Relaxed structures: I41md NbAs(001) on I-42d CdSnP2(110)

8 cells of NbAs(001) on 2 of CdSnP2(110), with [100] along [1-11]; the film is strained by +4.9% and −3.4% in the plane and −0.3% along its normal. The learned potential PET-MAD placed the film on the substrate, for up to three pairs of terminations. DFT then relaxed up to 6 Å on each side of the interface, with the rest of the substrate held and the rest of the film rigid, and the same atoms of each slab alone.

The interface (32 As, 22 Cd, 32 Nb, 44 P and 22 Sn atoms), relaxed in r2SCAN+rVV10:
152
Lattice="7.1345 0 0 2.6616 13.5499 0 0 0 48" pbc="T T F"
P 2.388 6.079 7.455
P 7.286 12.854 7.455
P 6.999 2.598 7.728
P 4.763 9.373 7.728
Cd 2.161 3.69 8.229
Cd 7.059 10.465 8.229
Sn 6.722 0.167 8.252
Sn 4.486 6.942 8.252
Cd 1.385 6.757 9.765
Cd 6.283 13.532 9.765
Sn 5.98 3.425 9.882
P 6.081 5.945 9.877
Sn 3.744 10.2 9.882
P 3.844 12.72 9.877
P 3.621 2.551 9.964
P 8.519 9.326 9.964
Cd 7.121 0.014 12.025
P 7.174 2.584 11.959
Sn 2.427 3.386 12.013
P 2.462 5.911 11.991
Cd 4.885 6.789 12.025
P 4.938 9.359 11.959
Sn 7.325 10.161 12.013
P 7.361 12.686 11.991
P 3.601 2.514 14.05
P 8.499 9.289 14.05
Sn 3.567 0 14.083
Cd 6.016 3.388 14.083
P 6.089 5.955 14.116
Sn 1.331 6.775 14.083
Cd 3.78 10.162 14.083
P 3.852 12.73 14.116
P 2.521 5.955 16.14
P 7.42 12.73 16.14
Sn 0 0 16.173
P 7.168 2.514 16.206
Cd 2.449 3.388 16.173
Sn 4.898 6.775 16.173
P 4.932 9.289 16.206
Cd 7.347 10.162 16.173
P 6.05 5.902 18.23
P 3.814 12.676 18.23
Cd 3.567 0 18.263
P 3.64 2.567 18.296
Sn 6.016 3.388 18.263
Cd 1.331 6.775 18.263
P 8.538 9.342 18.296
Sn 3.78 10.162 18.263
P 7.207 2.567 20.32
P 4.971 9.342 20.32
Cd 0 0 20.353
Sn 2.449 3.388 20.353
P 2.483 5.902 20.386
Cd 4.898 6.775 20.353
Sn 7.347 10.162 20.353
P 7.381 12.676 20.386
Sn 3.567 0 22.443
P 3.601 2.514 22.41
Cd 6.016 3.388 22.443
Sn 1.331 6.775 22.443
P 8.499 9.289 22.41
Cd 3.78 10.162 22.443
P 6.089 5.955 22.476
P 3.852 12.73 22.476
Cd 7.236 10.204 24.424
Sn 0.003 0.02 24.521
Cd 2.44 3.357 24.531
P 2.481 5.919 24.509
Sn 4.865 6.726 24.523
P 7.422 12.74 24.494
P 7.166 2.529 24.617
P 4.874 9.244 24.582
P 8.399 9.417 26.534
P 3.895 12.684 26.523
P 3.665 2.568 26.627
P 5.995 5.861 26.587
Cd 8.406 6.845 26.563
Sn 3.675 10.151 26.601
Cd 3.689 0 26.687
Sn 6.063 3.296 26.779
Cd 4.426 6.229 28.527
Sn 7.325 9.7 28.785
Cd 2.858 12.789 28.812
P 4.723 9.816 28.903
Sn 3.161 3.003 29.046
P 7.39 13.107 28.997
P 1.803 6.59 29.075
P 6.694 3.034 29.386
Nb 5.068 1.392 30.827
Nb 1.3 4.622 30.805
Nb 4.562 8.089 30.809
Nb 1.402 1.503 30.86
Nb 4.934 4.513 30.893
Nb 8.228 7.993 30.93
Nb 4.441 11.449 30.867
Nb 7.937 11.621 30.87
As 3.024 6.293 31.843
As 6.454 6.387 31.774
As 2.703 9.79 31.781
As 6.304 9.778 31.801
As 9.669 13.214 31.833
As 5.979 13.26 31.804
As 3.166 3.005 31.962
As 6.749 3.013 32.016
Nb 8.298 6.401 33.721
Nb 4.5 9.795 33.713
Nb 8.059 9.796 33.741
Nb 7.821 13.193 33.729
Nb 1.404 3.015 33.841
Nb 4.938 3.015 33.847
Nb 4.745 6.391 33.764
Nb 4.261 13.191 33.768
As 2.832 8.096 34.73
As 6.408 8.097 34.734
As 2.592 11.484 34.734
As 6.159 11.487 34.733
As 3.275 1.304 34.781
As 6.835 1.309 34.775
As 3.064 4.728 34.781
As 6.638 4.727 34.77
Nb 3.169 3.017 36.737
Nb 6.736 3.017 36.737
Nb 2.942 6.405 36.737
Nb 6.51 6.405 36.737
Nb 2.716 9.792 36.737
Nb 6.283 9.792 36.737
Nb 6.057 13.18 36.737
Nb 9.624 13.18 36.737
As 1.498 1.323 37.696
As 5.065 1.323 37.696
As 1.272 4.71 37.696
As 4.839 4.71 37.696
As 4.613 8.098 37.696
As 8.18 8.098 37.696
As 4.386 11.485 37.696
As 7.953 11.485 37.696
Nb 3.284 1.32 39.659
Nb 6.852 1.32 39.659
Nb 3.058 4.708 39.659
Nb 6.625 4.708 39.659
Nb 2.831 8.095 39.659
Nb 6.399 8.095 39.659
Nb 2.605 11.483 39.659
Nb 6.172 11.483 39.659
As 1.384 3.015 40.614
As 4.952 3.015 40.614
As 4.725 6.402 40.614
As 8.293 6.402 40.614
As 4.499 9.79 40.614
As 8.066 9.79 40.614
As 4.272 13.177 40.614
As 7.84 13.177 40.614

The strained slab of I41md NbAs(001) alone (32 As and 32 Nb atoms), relaxed in r2SCAN+rVV10:
64
Lattice="7.1345 0 0 2.6616 13.5499 0 0 0 23.04" pbc="T T F"
Nb 1.428 1.518 6.7
Nb 4.993 1.517 6.701
Nb 1.204 4.542 6.666
Nb 4.774 4.541 6.664
Nb 4.536 8.02 6.924
Nb 8.101 8.02 6.924
Nb 4.328 11.552 6.928
Nb 7.898 11.552 6.931
As 2.649 9.782 7.277
As 6.216 9.784 7.273
As 2.868 6.248 7.419
As 6.434 6.248 7.421
As 5.988 13.338 7.369
As 9.556 13.34 7.369
As 3.099 3.041 7.675
As 6.666 3.04 7.675
Nb 4.666 6.379 9.424
Nb 8.233 6.379 9.424
Nb 4.431 9.78 9.354
Nb 7.998 9.78 9.353
Nb 4.193 13.189 9.4
Nb 7.76 13.19 9.4
Nb 1.315 3.011 9.543
Nb 4.883 3.011 9.544
As 2.763 8.103 10.41
As 6.33 8.103 10.41
As 2.529 11.471 10.403
As 6.096 11.471 10.403
As 3.203 1.288 10.45
As 6.771 1.288 10.45
As 2.992 4.728 10.46
As 6.56 4.728 10.46
Nb 3.099 3.01 12.412
Nb 6.667 3.01 12.412
Nb 2.873 6.397 12.412
Nb 6.44 6.397 12.412
Nb 2.647 9.785 12.412
Nb 6.214 9.785 12.412
Nb 5.987 13.172 12.412
Nb 9.555 13.172 12.412
As 1.429 1.315 13.37
As 4.996 1.315 13.37
As 1.202 4.702 13.37
As 4.77 4.702 13.37
As 4.543 8.09 13.37
As 8.111 8.09 13.37
As 4.317 11.477 13.37
As 7.884 11.477 13.37
Nb 3.215 1.313 15.333
Nb 6.782 1.313 15.333
Nb 2.988 4.7 15.333
Nb 6.556 4.7 15.333
Nb 2.762 8.088 15.333
Nb 6.329 8.088 15.333
Nb 2.536 11.475 15.333
Nb 6.103 11.475 15.333
As 1.315 3.007 16.289
As 4.882 3.007 16.289
As 4.656 6.394 16.289
As 8.223 6.394 16.289
As 4.429 9.782 16.289
As 7.997 9.782 16.289
As 4.203 13.169 16.289
As 7.77 13.169 16.289
